Relaxed structures: Im-3m Fe(111) on R-3m RbSmO2(0001)

3 cells of Fe(111) on 4 of RbSmO2(0001), with [11-2] along [1-210]; the film is strained by +2.2% and +2.2% in the plane and −2.4% along its normal. The learned potential PET-MAD placed the film on the substrate, for up to three pairs of terminations. DFT then relaxed up to 6 Å on each side of the interface, with the rest of the substrate held and the rest of the film rigid, and the same atoms of each slab alone.

The interface (Fe42O24Rb12Sm12), relaxed in r2SCAN+rVV10:
90
Lattice="-7.1441 0 0 3.572 -6.1869 0 0 0 46.08" pbc="T T F"
Rb -1.916 -3.172 6.729
Rb -3.702 -0.078 6.729
O -0.075 -4.167 8.539
O -1.861 -1.074 8.539
O -3.53 -4.099 8.661
O -5.316 -1.005 8.661
Sm 1.796 -5.149 9.612
Sm 0.011 -2.055 9.612
Sm -1.805 -5.165 9.748
Sm -3.591 -2.072 9.748
O 0.021 -6.173 10.838
O -1.765 -3.08 10.838
O 1.744 -3.116 10.785
O -0.042 -0.023 10.785
Rb -3.572 -4.125 12.87
Rb 0 -4.125 12.87
Rb -5.358 -1.031 12.87
Rb -1.786 -1.031 12.87
O -1.786 -5.156 14.943
O 1.786 -5.156 14.943
O -3.572 -2.062 14.943
O 0 -2.062 14.943
Sm -1.786 -3.094 16.122
Sm 1.786 -3.094 16.122
Sm -3.572 0 16.122
Sm 0 0 16.122
O -3.572 -4.125 17.301
O 0 -4.125 17.301
O -5.358 -1.031 17.301
O -1.786 -1.031 17.301
Rb -1.786 -5.156 19.374
Rb 1.786 -5.156 19.374
Rb -3.572 -2.062 19.374
Rb 0 -2.062 19.374
O -1.826 -3.108 21.395
O -3.613 -0.015 21.396
O -3.529 -6.154 21.472
O -5.315 -3.059 21.473
Sm 0.002 -4.113 22.54
Sm -1.783 -1.021 22.538
Sm -3.587 -4.125 22.722
Sm -5.374 -1.031 22.726
O 1.721 -5.186 23.684
O -0.068 -2.092 23.688
O -1.706 -5.099 23.82
O -3.491 -2.006 23.823
Rb 0.136 -6.095 25.661
Rb -1.672 -3.004 25.67
Fe -0.797 -4.581 29.001
Fe -4.4 -2.459 28.961
Fe -0.767 -0.39 28.964
Fe -3.187 -4.515 29.706
Fe 0.371 -2.483 29.704
Fe -3.16 -0.432 29.707
Fe 1.577 -4.54 30.33
Fe -1.992 -2.479 30.332
Fe -5.564 -0.413 30.32
Fe -0.803 -4.54 31.272
Fe -4.377 -2.475 31.26
Fe -0.8 -0.412 31.262
Fe -3.185 -4.535 32.082
Fe 0.388 -2.473 32.08
Fe -3.182 -0.415 32.081
Fe 1.578 -4.536 32.871
Fe -1.992 -2.474 32.874
Fe -5.564 -0.41 32.867
Fe -0.801 -4.534 33.71
Fe -4.373 -2.472 33.702
Fe -0.802 -0.41 33.702
Fe -3.182 -4.532 34.512
Fe 0.391 -2.47 34.512
Fe -3.182 -0.408 34.512
Fe 1.581 -4.532 35.317
Fe -1.991 -2.47 35.317
Fe -5.563 -0.408 35.317
Fe -0.8 -4.532 36.121
Fe -4.372 -2.47 36.121
Fe -0.8 -0.408 36.121
Fe -3.182 -4.532 36.926
Fe 0.391 -2.47 36.926
Fe -3.182 -0.408 36.926
Fe 1.581 -4.532 37.73
Fe -1.991 -2.47 37.73
Fe -5.563 -0.408 37.73
Fe -0.8 -4.532 38.535
Fe -4.372 -2.47 38.535
Fe -0.8 -0.408 38.535
Fe -3.182 -4.532 39.34
Fe 0.391 -2.47 39.34
Fe -3.182 -0.408 39.34

The strained slab of Im-3m Fe(111) alone (Fe42), relaxed in r2SCAN+rVV10:
42
Lattice="-7.1441 0 0 3.572 -6.1869 0 0 0 24" pbc="T T F"
Fe -0.799 -4.539 6.841
Fe -4.371 -2.476 6.841
Fe -0.799 -0.413 6.841
Fe -3.181 -4.539 7.601
Fe 0.391 -2.476 7.602
Fe -3.181 -0.414 7.601
Fe 1.581 -4.54 8.235
Fe -1.991 -2.479 8.235
Fe -5.563 -0.416 8.235
Fe -0.8 -4.539 9.15
Fe -4.372 -2.477 9.15
Fe -0.8 -0.415 9.15
Fe -3.181 -4.539 9.976
Fe 0.391 -2.476 9.975
Fe -3.182 -0.414 9.976
Fe 1.581 -4.538 10.764
Fe -1.991 -2.475 10.764
Fe -5.563 -0.413 10.763
Fe -0.8 -4.537 11.59
Fe -4.372 -2.475 11.59
Fe -0.8 -0.412 11.59
Fe -3.181 -4.535 12.402
Fe 0.391 -2.473 12.402
Fe -3.181 -0.41 12.402
Fe 1.582 -4.535 13.207
Fe -1.99 -2.473 13.207
Fe -5.562 -0.41 13.207
Fe -0.799 -4.535 14.011
Fe -4.371 -2.473 14.011
Fe -0.799 -0.41 14.011
Fe -3.181 -4.535 14.816
Fe 0.391 -2.473 14.816
Fe -3.181 -0.41 14.816
Fe 1.582 -4.535 15.621
Fe -1.99 -2.473 15.621
Fe -5.562 -0.41 15.621
Fe -0.799 -4.535 16.425
Fe -4.371 -2.473 16.425
Fe -0.799 -0.41 16.425
Fe -3.181 -4.535 17.23
Fe 0.391 -2.473 17.23
Fe -3.181 -0.41 17.23
